Relaxed surfaces of ThGe2 (Cmcm)

Miller indices refer to the conventional cell with roughly a = 4.2 Å, b = 16.9 Å, c = 4.0 Å. A slab's termination, or an adsorbate's site, needn't be the most stable one. Unless it was free, the lattice is the bulk crystal's, which may come from another functional.

A (021) slab (8 Ge and 4 Th atoms), relaxed in RPBE with the first 6 atoms held:
12
Lattice="4.2054 0 0 2.1027 9.4405 0 0 0 21.8072" pbc="T T F"
Th 2.103 4.752 9.203
Ge 2.103 1.675 9.982
Ge 4.205 7.163 10.345
Ge 4.205 4.8 11.462
Ge 4.205 0.848 11.825
Th 2.103 7.212 12.604
Ge 4.205 6.804 7.847
Ge 4.205 2.517 8.508
Th 2.103 8.888 8.906
Th 2.103 3.075 12.902
Ge 2.103 0.006 13.299
Ge 4.205 5.16 13.96

A (021) slab (8 Ge and 4 Th atoms), relaxed in RPBE with the first 6 atoms held:
12
Lattice="4.2054 0 0 2.1027 9.4405 0 0 0 21.8072" pbc="T T F"
Ge 4.205 6.804 6.597
Ge 4.205 2.517 7.258
Th 2.103 8.888 7.656
Th 2.103 4.752 7.953
Ge 2.103 1.675 8.732
Ge 4.205 7.163 9.095
Ge 4.205 4.773 10.143
Ge 4.205 0.683 10.925
Th 2.103 6.96 11.428
Th 2.103 2.959 11.58
Ge 4.205 9.214 12.181
Ge 4.205 4.956 12.673

A (021) slab with H added as an adsorbate (16 Ge, 1 H and 8 Th atoms), relaxed in RPBE with the first 12 atoms held:
25
Lattice="8.4109 0 0 2.1027 9.4405 0 0 0 21.8072" pbc="T T F"
Ge 4.205 6.804 6.597
Ge 8.411 6.804 6.597
Ge 4.205 2.517 7.258
Ge 8.411 2.517 7.258
Th 2.103 8.888 7.656
Th 6.308 8.888 7.656
Th 2.103 4.752 7.953
Th 6.308 4.752 7.953
Ge 2.103 1.675 8.732
Ge 6.308 1.675 8.732
Ge 4.205 7.163 9.095
Ge 8.411 7.163 9.095
Ge 4.198 4.763 10.145
Ge 8.415 4.754 10.142
Ge 4.179 0.667 10.826
Ge 8.433 0.668 10.836
Th 2.089 6.949 11.429
Th 6.317 6.949 11.428
Th 2.103 2.945 11.599
Th 6.306 2.954 11.557
Ge 8.407 9.192 12.067
Ge 4.206 9.213 12.205
Ge 4.207 4.954 12.677
Ge 8.405 4.961 12.668
H 2.107 0.925 13.358

A (130) slab (12 Ge and 6 Th atoms), relaxed in RPBE:
18
Lattice="4.0406 0 0 0 10.6108 0 0 0 24.0983" pbc="T T F"
Ge 1.01 0.336 7.973
Ge 1.01 6.583 8.01
Th 1.01 3.382 8.343
Ge 3.03 5.502 9.222
Th 3.03 8.791 9.259
Ge 3.03 1.3 9.364
Ge 1.01 2.903 11.358
Th 1.01 6.026 11.486
Ge 1.01 9.406 11.515
Th 3.03 0.864 12.613
Ge 3.03 8.095 12.584
Ge 3.03 3.987 12.74
Ge 1.01 5.59 14.735
Th 1.01 8.71 14.839
Ge 1.01 1.388 14.876
Th 3.03 3.508 15.755
Ge 3.03 0.307 16.088
Ge 3.03 6.554 16.125

A (130) slab with H added as an adsorbate (24 Ge, 1 H and 12 Th atoms), relaxed in RPBE with the first 22 atoms held:
37
Lattice="8.0812 0 0 0 10.6108 0 0 0 24.0983" pbc="T T F"
Ge 1.01 0.336 6.723
Ge 5.051 0.336 6.723
Ge 1.01 6.583 6.76
Ge 5.051 6.583 6.76
Th 1.01 3.382 7.093
Th 5.051 3.382 7.093
Ge 3.03 5.502 7.972
Ge 7.071 5.502 7.972
Th 3.03 8.791 8.009
Th 7.071 8.791 8.009
Ge 3.03 1.3 8.114
Ge 7.071 1.3 8.114
Ge 1.01 2.903 10.108
Ge 5.051 2.903 10.108
Th 1.01 6.026 10.236
Th 5.051 6.026 10.236
Ge 1.01 9.406 10.265
Ge 5.051 9.406 10.265
Ge 3.03 8.095 11.334
Ge 7.071 8.095 11.334
Th 3.03 0.864 11.363
Th 7.071 0.864 11.363
Ge 3.023 3.989 11.528
Ge 7.08 3.988 11.527
Ge 1.01 5.591 13.425
Ge 1.01 1.357 13.606
Ge 5.049 5.544 13.555
Th 1.01 8.706 13.582
Th 5.05 8.708 13.577
Ge 5.05 1.452 13.673
Th 2.91 3.507 14.635
Th 7.189 3.507 14.633
Ge 3.037 0.262 14.793
Ge 7.064 0.263 14.792
Ge 3.021 6.58 14.837
Ge 7.078 6.581 14.834
H 1.008 3.481 15.888
